Relaxed crystal structures

CeZn2 (Imma), relaxed in PBE:
{"group": "Imma", "cell": {"a": 4.606, "b": 6.925, "c": 7.896}, "sites": [["Ce", "4e", 0, 0.25, 0.5163], ["Zn", "8h", 0, 0.0356, 0.1661]]}
